Relaxed crystal structures

K2FeO4 (Pnma), relaxed in r2SCAN+U:
{"group": "Pnma", "cell": {"a": 7.645, "b": 5.79, "c": 10.269}, "sites": [["K", "4c", 0.016, 0.25, 0.1952], ["K", "4c", 0.3386, 0.25, 0.911], ["Fe", "4c", 0.2693, 0.25, 0.5776], ["O", "4c", 0.202, 0.25, 0.4254], ["O", "4c", 0.4827, 0.25, 0.5859], ["O", "8d", 0.1904, 0.0191, 0.6492]]}

Fe2(SO4)3 (R-3), relaxed in r2SCAN+U:
{"group": "R-3", "cell": {"a": 8.247, "c": 22.407}, "sites": [["Fe", "6c", 0, 0, 0.1444], ["Fe", "6c", 0, 0, 0.3498], ["S", "18f", 0.2904, 0.0026, 0.2507], ["O", "18f", 0.1949, -0.0115, 0.1939], ["O", "18f", 0.2257, 0.0831, 0.2976], ["O", "18f", 0.2504, -0.1869, 0.2672], ["O", "18f", 0.4932, 0.1264, 0.2435]]}

K2FeIO6 (Fm-3m), relaxed in r2SCAN+U:
{"group": "Fm-3m", "cell": {"a": 7.844}, "sites": [["K", "8c", 0.25, 0.25, 0.25], ["Fe", "4a", 0, 0, 0], ["I", "4b", 0.5, 0.5, 0.5], ["O", "24e", 0.2596, 0, 0]]}

K2FeIO6 (Fm-3m), relaxed in HSE06:
{"group": "Fm-3m", "cell": {"a": 7.828}, "sites": [["K", "8c", 0.25, 0.25, 0.25], ["Fe", "4a", 0, 0, 0], ["I", "4b", 0.5, 0.5, 0.5], ["O", "24e", 0.2605, 0, 0]]}

KFeBO4 (P21/c), relaxed in r2SCAN+U:
{"group": "P2_1/n", "cell": {"a": 5.173, "b": 9.054, "c": 9.712, "beta": 108.86}, "sites": [["K", "4e", 0.1076, 0.7169, 0.9315], ["Fe", "4e", 0.0458, 0.0433, 0.7794], ["B", "4e", 0.5421, 0.8773, 0.7449], ["O", "4e", 0.9871, 0.2369, 0.7086], ["O", "4e", 0.7634, 0.9082, 0.6989], ["O", "4e", 0.3525, 0.9852, 0.7333], ["O", "4e", 0.1206, 0.0245, 0.9838]]}

K2FeIO6 (P-31c), relaxed in r2SCAN+U:
{"group": "P-31c", "cell": {"a": 5.314, "c": 11.973}, "sites": [["K", "4f", "1/3", "2/3", 0.9651], ["Fe", "2c", "1/3", "2/3", 0.25], ["I", "2a", 0, 0, 0.25], ["O", "12i", 0.0506, 0.3134, 0.1585]]}

FeAsO4 (P3121), relaxed in r2SCAN+U:
{"group": "P3_121", "cell": {"a": 5.134, "c": 11.617}, "sites": [["Fe", "3a", 0.4509, 0, "1/3"], ["As", "3b", 0.4472, 0, "5/6"], ["O", "6c", 0.4067, 0.3195, 0.3863], ["O", "6c", 0.3993, 0.2888, 0.8726]]}

K2FeTcO6 (Fm-3m), relaxed in r2SCAN+U:
{"group": "Fm-3m", "cell": {"a": 7.822}, "sites": [["K", "8c", 0.25, 0.25, 0.25], ["Fe", "4a", 0, 0, 0], ["Tc", "4b", 0.5, 0.5, 0.5], ["O", "24e", 0.2601, 0, 0]]}

BaFeO4 (Pnma), relaxed in r2SCAN+U:
{"group": "Pnma", "cell": {"a": 9.106, "b": 5.465, "c": 7.318}, "sites": [["Ba", "4c", 0.182, 0.25, 0.1568], ["Fe", "4c", 0.0629, 0.25, 0.6927], ["O", "4c", 0.8976, 0.25, 0.6092], ["O", "4c", 0.1939, 0.25, 0.5401], ["O", "8d", 0.0845, 0.0079, 0.8242]]}

K2FeIO6 (R-3m), relaxed in r2SCAN+U:
{"group": "R-3m", "cell": {"a": 5.739, "c": 28.106}, "sites": [["K", "6c", 0, 0, 0.1299], ["K", "6c", 0, 0, 0.2774], ["Fe", "6c", 0, 0, 0.4029], ["I", "3a", 0, 0, 0], ["I", "3b", 0, 0, 0.5], ["O", "18h", 0.147, 0.853, 0.458], ["O", "18h", 0.1774, 0.8226, 0.6283]]}

K2FeIO6 (P-3m1), relaxed in r2SCAN+U:
{"group": "P-3m1", "cell": {"a": 6.003, "c": 5.276}, "sites": [["K", "2d", "1/3", "2/3", 0.8145], ["Fe", "1b", 0, 0, 0.5], ["I", "1a", 0, 0, 0], ["O", "6i", 0.142, 0.858, 0.2244]]}

K2FeIO6 (R-3m), relaxed in r2SCAN+U:
{"group": "R-3m", "cell": {"a": 5.695, "c": 28.713}, "sites": [["K", "6c", 0, 0, 0.1294], ["K", "6c", 0, 0, 0.2864], ["I", "6c", 0, 0, 0.4074], ["Fe", "3a", 0, 0, 0], ["Fe", "3b", 0, 0, 0.5], ["O", "18h", 0.148, 0.852, 0.4504], ["O", "18h", 0.1597, 0.8403, 0.6277]]}

K2FeIO6 (R-3m), relaxed in r2SCAN+U:
{"group": "R-3m", "cell": {"a": 5.649, "c": 41.878}, "sites": [["K", "6c", 0, 0, 0.3078], ["K", "6c", 0, 0, 0.4105], ["K", "6c", 0, 0, 0.1403], ["Fe", "6c", 0, 0, 0.0647], ["Fe", "3b", 0, 0, 0.5], ["I", "3a", 0, 0, 0], ["I", "6c", 0, 0, 0.2198], ["O", "18h", 0.1492, 0.8508, 0.0283], ["O", "18h", 0.8235, 0.1765, 0.0872], ["O", "18h", 0.5071, 0.4929, 0.1389]]}

K2FeIO6 (R-3m), relaxed in HSE06:
{"group": "R-3m", "cell": {"a": 5.748, "c": 27.995}, "sites": [["K", "6c", 0, 0, 0.1303], ["K", "6c", 0, 0, 0.2763], ["Fe", "6c", 0, 0, 0.4025], ["I", "3a", 0, 0, 0], ["I", "3b", 0, 0, 0.5], ["O", "18h", 0.1454, 0.8546, 0.458], ["O", "18h", 0.1783, 0.8217, 0.6284]]}
